Relaxed structures: P-3m1 BaMg2Sb2(0001) on I4/mmm Sm2O2Te(102)

6 cells of BaMg2Sb2(0001) on 2 of Sm2O2Te(102), with [1-100] along [010]; the film is strained by +4.5% and −3.5% in the plane and −0.1% along its normal. The learned potential PET-MAD placed the film on the substrate, for up to three pairs of terminations. DFT then relaxed up to 6 Å on each side of the interface, with the rest of the substrate held and the rest of the film rigid, and the same atoms of each slab alone.

The interface (18 Ba, 36 Mg, 44 O, 36 Sb, 44 Sm and 22 Te atoms), relaxed in r2SCAN+rVV10:
200
Lattice="7.9828 0 0 0 14.9798 0 0 0 56" pbc="T T F"
Sm 1.993 13.075 7.393
Sm 5.984 13.075 7.393
O 3.987 13.971 7.648
O 7.979 13.971 7.648
Te 3.976 10.525 7.745
Te 7.968 10.525 7.745
O 0.002 6.775 7.884
O 3.994 6.775 7.884
Sm 1.994 7.651 8.417
Sm 5.985 7.651 8.417
Sm 0.001 4.845 9.005
Sm 3.993 4.845 9.005
Te 1.984 2.161 9.374
Te 5.976 2.161 9.374
O 1.997 5.758 9.482
O 5.988 5.758 9.482
O 1.993 13.316 9.469
O 5.984 13.316 9.469
Sm 3.988 14.254 9.896
Sm 7.979 14.254 9.896
Sm 1.993 11.31 10.494
Sm 5.984 11.31 10.494
Te 0.014 8.514 11.04
Te 4.005 8.514 11.04
O 3.99 12.274 11.036
O 7.981 12.274 11.036
O 0 4.826 11.16
O 3.992 4.826 11.16
Sm 1.995 5.678 11.732
Sm 5.986 5.678 11.732
Sm 3.99 2.775 12.108
Sm 7.981 2.775 12.108
O 1.996 3.7 12.657
O 5.987 3.7 12.657
O 1.996 11.19 12.657
O 5.987 11.19 12.657
Te 1.996 14.934 12.657
Te 5.987 14.934 12.657
Sm 0 12.151 13.263
Sm 3.991 12.151 13.263
Sm 1.996 9.164 13.74
Sm 5.987 9.164 13.74
O 0 2.636 14.346
O 3.991 2.636 14.346
Te 0 6.381 14.346
Te 3.991 6.381 14.346
O 0 10.126 14.346
O 3.991 10.126 14.346
Sm 1.996 3.598 14.952
Sm 5.987 3.598 14.952
Sm 0 0.611 15.429
Sm 3.991 0.611 15.429
O 1.996 1.573 16.035
O 5.987 1.573 16.035
O 1.996 9.062 16.035
O 5.987 9.062 16.035
Te 1.996 12.807 16.035
Te 5.987 12.807 16.035
Sm 0 10.024 16.64
Sm 3.991 10.024 16.64
Sm 1.996 7.037 17.118
Sm 5.987 7.037 17.118
O 0 0.509 17.723
O 3.991 0.509 17.723
Te 0 4.254 17.723
Te 3.991 4.254 17.723
O 0 7.999 17.723
O 3.991 7.999 17.723
Sm 1.996 1.471 18.329
Sm 5.987 1.471 18.329
Sm 0 13.464 18.806
Sm 3.991 13.464 18.806
O 1.996 6.936 19.412
O 5.987 6.936 19.412
Te 1.996 10.68 19.412
Te 5.987 10.68 19.412
O 1.996 14.425 19.412
O 5.987 14.425 19.412
Sm 4.011 7.913 20.02
Sm 7.958 7.915 20.001
Sm 1.995 4.941 20.531
Sm 5.958 4.939 20.559
Te 3.921 2.21 21.103
Te 7.928 2.206 21.149
O 7.971 5.898 21.134
O 0.025 13.312 21.074
O 3.994 13.311 21.085
O 3.976 5.909 21.185
Sm 2.005 14.285 21.676
Sm 6.01 14.292 21.67
Sm 0.023 11.273 22.213
Sm 4.011 11.301 22.259
Te 6.016 8.585 22.613
O 6.05 12.271 22.719
O 1.979 12.266 22.791
O 5.956 4.847 22.904
O 1.976 4.87 22.866
Te 2.087 8.481 23.309
Sm 7.946 5.948 23.393
Sm 3.977 5.803 23.497
Sm 1.898 2.87 23.866
Sm 6.004 2.868 24.018
Te 4.068 0.045 24.136
Te 0.019 0.03 24.242
O 4.017 11.506 24.495
O 3.915 3.668 24.618
O 7.979 3.947 24.62
O 0.028 11.193 24.604
Sm 6.015 12.252 24.97
Sm 2.059 12.358 25.053
Mg 0.284 9.438 25.542
Mg 7.789 4.79 26.446
Mg 3.576 8.185 26.379
Sb 6.365 7.405 26.477
Mg 3.682 3.422 26.612
Mg 4.723 0.184 26.728
Mg 7.803 0.425 26.987
Sb 2.307 5.703 27.333
Sb 6.217 2.746 27.515
Sb 2.225 10.377 27.534
Sb 2.356 0.957 27.731
Sb 6.296 13.215 27.905
Ba 5.03 5.584 29.584
Ba 0.947 8.023 29.6
Ba 4.995 10.594 29.663
Ba 1.163 13.041 29.688
Ba 1.01 3.202 29.788
Ba 4.998 0.64 30.041
Sb 7.733 0.617 31.922
Sb 3.741 3.114 31.922
Sb 7.733 5.611 31.922
Sb 3.741 8.107 31.922
Sb 7.733 10.604 31.922
Sb 3.741 13.101 31.922
Mg 2.451 0.617 32.802
Mg 6.442 3.114 32.802
Mg 2.451 5.61 32.802
Mg 6.442 8.107 32.802
Mg 2.451 10.604 32.802
Mg 6.442 13.1 32.802
Mg 7.678 0.616 34.812
Mg 3.687 3.113 34.812
Mg 7.678 5.61 34.812
Mg 3.687 8.106 34.812
Mg 7.678 10.603 34.812
Mg 3.687 13.099 34.812
Sb 2.399 0.618 35.691
Sb 6.39 3.115 35.691
Sb 2.399 5.612 35.691
Sb 6.39 8.108 35.691
Sb 2.399 10.605 35.691
Sb 6.39 13.101 35.691
Ba 5.066 0.617 37.879
Ba 1.074 3.114 37.879
Ba 5.066 5.611 37.879
Ba 1.074 8.107 37.879
Ba 5.066 10.604 37.879
Ba 1.074 13.101 37.879
Sb 7.733 0.617 40.066
Sb 3.741 3.114 40.066
Sb 7.733 5.611 40.066
Sb 3.741 8.107 40.066
Sb 7.733 10.604 40.066
Sb 3.741 13.101 40.066
Mg 2.451 0.617 40.946
Mg 6.442 3.114 40.946
Mg 2.451 5.61 40.946
Mg 6.442 8.107 40.946
Mg 2.451 10.604 40.946
Mg 6.442 13.1 40.946
Mg 7.678 0.616 42.956
Mg 3.687 3.113 42.956
Mg 7.678 5.61 42.956
Mg 3.687 8.106 42.956
Mg 7.678 10.603 42.956
Mg 3.687 13.099 42.956
Sb 2.399 0.618 43.835
Sb 6.39 3.115 43.835
Sb 2.399 5.612 43.835
Sb 6.39 8.108 43.835
Sb 2.399 10.605 43.835
Sb 6.39 13.101 43.835
Ba 5.106 0.621 46.013
Ba 1.114 3.118 46.013
Ba 5.106 5.614 46.013
Ba 1.114 8.111 46.013
Ba 5.106 10.608 46.013
Ba 1.114 13.104 46.013
Sb 7.768 0.615 48.317
Sb 3.777 3.112 48.317
Sb 7.768 5.609 48.317
Sb 3.777 8.105 48.317
Sb 7.768 10.602 48.317
Sb 3.777 13.099 48.317
Mg 2.5 0.616 48.849
Mg 6.492 3.113 48.849
Mg 2.5 5.61 48.849
Mg 6.492 8.106 48.849
Mg 2.5 10.603 48.849
Mg 6.492 13.099 48.849

The strained slab of P-3m1 BaMg2Sb2(0001) alone (18 Ba, 36 Mg and 36 Sb atoms), relaxed in r2SCAN+rVV10:
90
Lattice="7.9828 0 0 0 14.9798 0 0 0 35.84" pbc="T T F"
Mg 7.627 0.589 6.949
Mg 3.636 3.086 6.949
Mg 7.626 5.583 6.95
Mg 3.636 8.078 6.952
Mg 7.626 10.576 6.951
Mg 3.636 13.071 6.952
Sb 2.363 0.586 7.481
Sb 6.355 3.083 7.482
Sb 2.363 5.579 7.486
Sb 6.354 8.076 7.482
Sb 2.363 10.572 7.483
Sb 6.354 13.069 7.484
Ba 5.025 0.585 9.788
Ba 1.036 3.084 9.786
Ba 5.027 5.579 9.789
Ba 1.034 8.076 9.789
Ba 5.027 10.573 9.788
Ba 1.035 13.07 9.789
Sb 7.742 0.589 11.964
Sb 3.751 3.086 11.964
Sb 7.742 5.582 11.964
Sb 3.751 8.079 11.964
Sb 7.742 10.576 11.964
Sb 3.751 13.072 11.964
Mg 2.461 0.589 12.844
Mg 6.452 3.085 12.844
Mg 2.461 5.582 12.844
Mg 6.452 8.079 12.844
Mg 2.461 10.575 12.844
Mg 6.452 13.072 12.844
Mg 7.688 0.588 14.854
Mg 3.697 3.085 14.854
Mg 7.688 5.581 14.854
Mg 3.697 8.078 14.854
Mg 7.688 10.575 14.854
Mg 3.697 13.071 14.854
Sb 2.409 0.59 15.733
Sb 6.4 3.087 15.733
Sb 2.409 5.583 15.733
Sb 6.4 8.08 15.733
Sb 2.409 10.577 15.733
Sb 6.4 13.073 15.733
Ba 5.076 0.589 17.921
Ba 1.084 3.086 17.921
Ba 5.076 5.582 17.921
Ba 1.084 8.079 17.921
Ba 5.076 10.576 17.921
Ba 1.084 13.072 17.921
Sb 7.742 0.589 20.109
Sb 3.751 3.086 20.109
Sb 7.742 5.582 20.109
Sb 3.751 8.079 20.109
Sb 7.742 10.576 20.109
Sb 3.751 13.072 20.109
Mg 2.461 0.589 20.988
Mg 6.452 3.085 20.988
Mg 2.461 5.582 20.988
Mg 6.452 8.079 20.988
Mg 2.461 10.575 20.988
Mg 6.452 13.072 20.988
Mg 7.688 0.588 22.998
Mg 3.697 3.085 22.998
Mg 7.688 5.581 22.998
Mg 3.697 8.078 22.998
Mg 7.688 10.575 22.998
Mg 3.697 13.071 22.998
Sb 2.409 0.59 23.878
Sb 6.4 3.087 23.878
Sb 2.409 5.583 23.878
Sb 6.4 8.08 23.878
Sb 2.409 10.577 23.878
Sb 6.4 13.073 23.878
Ba 5.116 0.593 26.055
Ba 1.124 3.089 26.055
Ba 5.116 5.586 26.055
Ba 1.124 8.083 26.055
Ba 5.116 10.579 26.055
Ba 1.124 13.076 26.055
Sb 7.778 0.587 28.36
Sb 3.787 3.084 28.36
Sb 7.778 5.58 28.36
Sb 3.787 8.077 28.36
Sb 7.778 10.574 28.36
Sb 3.787 13.07 28.36
Mg 2.51 0.588 28.891
Mg 6.501 3.085 28.891
Mg 2.51 5.581 28.891
Mg 6.501 8.078 28.891
Mg 2.51 10.575 28.891
Mg 6.501 13.071 28.891
